Relaxed crystal structures

RaIF (P4/nmm), relaxed in r2SCAN+rVV10:
{"group": "P4/nmm", "origin": 2, "cell": {"a": 4.811, "c": 7.912}, "sites": [["Ra", "2c", 0.25, 0.25, 0.1717], ["I", "2c", 0.25, 0.25, 0.6535], ["F", "2a", 0.75, 0.25, 0]]}

LiRaF3 (Pm-3m), relaxed in r2SCAN+rVV10:
{"group": "Pm-3m", "cell": {"a": 4.051}, "sites": [["Ra", "1b", 0.5, 0.5, 0.5], ["Li", "1a", 0, 0, 0], ["F", "3d", 0.5, 0, 0]]}

NaLiRa2F6 (Fm-3m), relaxed in r2SCAN+rVV10:
{"group": "Fm-3m", "cell": {"a": 8.266}, "sites": [["Ra", "8c", 0.25, 0.25, 0.25], ["Na", "4a", 0, 0, 0], ["Li", "4b", 0.5, 0.5, 0.5], ["F", "24e", 0.2603, 0, 0]]}

NaRaF3 (Pm-3m), relaxed in r2SCAN+rVV10:
{"group": "Pm-3m", "cell": {"a": 4.239}, "sites": [["Ra", "1b", 0.5, 0.5, 0.5], ["Na", "1a", 0, 0, 0], ["F", "3d", 0.5, 0, 0]]}

NaRaF3 (R-3c), relaxed in r2SCAN+rVV10:
{"group": "R-3c", "cell": {"a": 6.146, "c": 14.345}, "sites": [["Na", "6b", 0, 0, 0], ["Ra", "6a", 0, 0, 0.25], ["F", "18e", 0.4396, 0, 0.25]]}

NaRaF3 (I4/mcm), relaxed in r2SCAN+rVV10:
{"group": "I4/mcm", "cell": {"a": 5.997, "c": 8.69}, "sites": [["Ra", "4b", 0, 0.5, 0.25], ["Na", "4c", 0, 0, 0], ["F", "4a", 0, 0, 0.25], ["F", "8h", 0.1967, 0.6967, 0]]}

NaLiRa2F6 (P4/mmm), relaxed in r2SCAN+rVV10:
{"group": "P4/mmm", "cell": {"a": 4.169, "c": 8.193}, "sites": [["Li", "1a", 0, 0, 0], ["Na", "1b", 0, 0, 0.5], ["Ra", "2h", 0.5, 0.5, 0.2447], ["F", "2f", 0, 0.5, 0], ["F", "2e", 0, 0.5, 0.5], ["F", "2g", 0, 0, 0.2332]]}

NaLiRa2F6 (P4/mmm), relaxed in r2SCAN:
{"group": "P4/mmm", "cell": {"a": 4.194, "c": 8.241}, "sites": [["Li", "1a", 0, 0, 0], ["Na", "1b", 0, 0, 0.5], ["Ra", "2h", 0.5, 0.5, 0.2445], ["F", "2f", 0, 0.5, 0], ["F", "2e", 0, 0.5, 0.5], ["F", "2g", 0, 0, 0.233]]}

LiAgRa2F6 (Fm-3m), relaxed in r2SCAN+rVV10:
{"group": "Fm-3m", "cell": {"a": 8.456}, "sites": [["Ra", "8c", 0.25, 0.25, 0.25], ["Ag", "4a", 0, 0, 0], ["Li", "4b", 0.5, 0.5, 0.5], ["F", "24e", 0.2716, 0, 0]]}

Ra2BiF7 (Cm), relaxed in r2SCAN:
{"group": "Cm", "cell": {"a": 7.781, "b": 4.424, "c": 10.746, "beta": 88.06}, "sites": [["Bi", "2a", 0.96, 0, 0], ["Ra", "2a", 0.3759, 0, 0.3038], ["Ra", "2a", 0.6906, 0, 0.6556], ["F", "2a", 0.0583, 0, 0.2081], ["F", "2a", 0.0204, 0, 0.7614], ["F", "2a", 0.391, 0, 0.0224], ["F", "2a", 0.3634, 0, 0.5679], ["F", "2a", 0.7035, 0, 0.4044], ["F", "2a", 0.7213, 0, 0.904], ["F", "2a", 0.7568, 0, 0.1371]]}

Ra2PbF6 (I4/mmm), relaxed in r2SCAN+rVV10:
{"group": "I4/mmm", "cell": {"a": 4.371, "c": 18.694}, "sites": [["Pb", "2a", 0, 0, 0], ["Ra", "4e", 0, 0, 0.3376], ["F", "8g", 0, 0.5, 0.0755], ["F", "4d", 0, 0.5, 0.25]]}

Ra2PbF6 (Fmm2), relaxed in r2SCAN:
{"group": "Fmm2", "cell": {"a": 18.651, "b": 6.292, "c": 6.293}, "sites": [["Pb", "4a", 0, 0, 0.028], ["Ra", "8d", 0.337, 0, 0.0025], ["F", "16e", 0.0771, 0.2311, 0.2327], ["F", "8b", 0.25, 0.25, 0.254]]}

Ra2PbF6 (Immm), relaxed in r2SCAN:
{"group": "Immm", "cell": {"a": 4.418, "b": 13.159, "c": 6.243}, "sites": [["Pb", "2a", 0, 0, 0], ["Ra", "4g", 0, 0.3358, 0], ["F", "4j", 0.5, 0, 0.2304], ["F", "8l", 0, 0.159, 0.2406]]}

NaRaF3 (P4/mbm), relaxed in r2SCAN+rVV10:
{"group": "P4/mbm", "cell": {"a": 5.993, "c": 4.344}, "sites": [["Na", "2a", 0, 0, 0], ["Ra", "2c", 0, 0.5, 0.5], ["F", "2b", 0, 0, 0.5], ["F", "4g", 0.2003, 0.7003, 0]]}
